Relaxed surfaces of Y3In (P63/mmc)

Miller indices refer to the conventional cell with roughly a = 6.8 Å, c = 5.5 Å. A slab's termination, or an adsorbate's site, needn't be the most stable one. Unless it was free, the lattice is the bulk crystal's, which may come from another functional.

A (30-31) slab (12 In and 36 Y atoms), relaxed in PBEsol:
48
Lattice="6.8402 0 0 3.4201 17.3226 0 0 0 25.5055" pbc="T T F"
Y 6.84 0.393 7.7
Y 1.713 3.383 7.788
Y 5.127 3.383 7.788
In 3.42 0.707 7.911
Y 5.086 11.906 8.527
Y 8.594 11.906 8.527
Y 6.84 14.804 8.482
In 3.42 14.636 8.796
Y 1.75 8.495 9.35
Y 5.09 8.495 9.35
In 3.42 5.644 9.488
Y 6.84 5.624 9.6
In 6.84 2.411 10.427
Y 3.42 2.558 10.482
Y 5.097 16.911 10.451
Y 8.584 16.911 10.451
Y 6.84 10.702 11.295
In 3.42 10.775 11.254
Y 5.096 13.644 11.468
Y 8.585 13.644 11.468
Y 3.42 7.6 12.093
Y 1.618 4.715 12.239
Y 5.222 4.715 12.239
In 6.84 7.599 12.203
Y 1.618 1.432 13.267
Y 5.222 1.432 13.267
In 3.42 15.87 13.302
Y 6.84 15.869 13.412
Y 5.165 9.825 14.038
Y 8.516 9.825 14.038
Y 3.42 12.767 14.211
In 6.84 12.694 14.252
Y 3.42 3.588 15.023
In 6.84 3.735 15.078
Y 1.677 6.558 15.055
Y 5.163 6.558 15.055
Y 6.84 0.523 15.905
In 3.42 0.502 16.018
Y 5.17 14.974 16.156
Y 8.51 14.974 16.156
In 6.84 8.833 16.71
Y 3.42 8.665 17.023
Y 5.174 11.563 16.979
Y 8.506 11.563 16.979
In 3.42 5.439 17.594
Y 1.713 2.763 17.717
Y 5.127 2.763 17.717
Y 6.84 5.753 17.805

A (21-32) slab (12 In and 36 Y atoms), relaxed in PBEsol:
48
Lattice="8.731 0 0 1.9867 14.5824 0 0 0 25.1888" pbc="T T F"
Y 1.315 4.266 7.685
Y 7.286 11.779 7.982
Y 4.065 13.569 8.064
In 7.268 5.784 8.271
Y 5.766 8.726 8.534
Y 6.092 2.703 8.618
Y 2.361 10.371 8.697
In 0.313 1.524 8.807
Y 4.283 5.664 9.33
Y 9.67 13.363 9.438
Y 1.082 7.261 9.546
In 6.61 14.378 9.817
Y 3.009 2.578 10.207
In 8.221 10.008 10.352
Y 8.538 4.067 10.609
Y 5.215 11.396 10.561
Y 6.768 7.025 11.15
In 3.802 8.439 11.244
Y 3.598 14.343 11.289
Y 7.124 1.203 11.491
In 5.489 3.939 11.912
Y 2.146 11.185 11.986
Y 2.549 5.413 12.209
Y 7.801 12.604 12.371
Y 9.569 8.318 12.817
Y 4.103 0.927 12.979
Y 6.493 9.737 13.203
In 1.164 2.401 13.276
Y 8.26 5.137 13.698
Y 5.041 6.579 13.9
In 4.838 12.484 13.945
Y 10.602 13.898 14.039
Y 6.846 2.273 14.579
Y 3.424 9.526 14.628
In 9.149 10.915 14.837
Y 3.644 3.762 14.981
In 2.029 6.544 15.372
Y 7.557 13.662 15.643
Y 7.7 7.56 15.751
Y 2.369 0.676 15.859
In 6.34 4.817 16.382
Y 6.279 10.552 16.492
Y 0.56 3.637 16.571
Y 2.874 12.197 16.655
In 8.116 0.556 16.918
Y 4.574 7.353 17.125
Y 1.354 9.144 17.207
Y 5.338 2.074 17.504
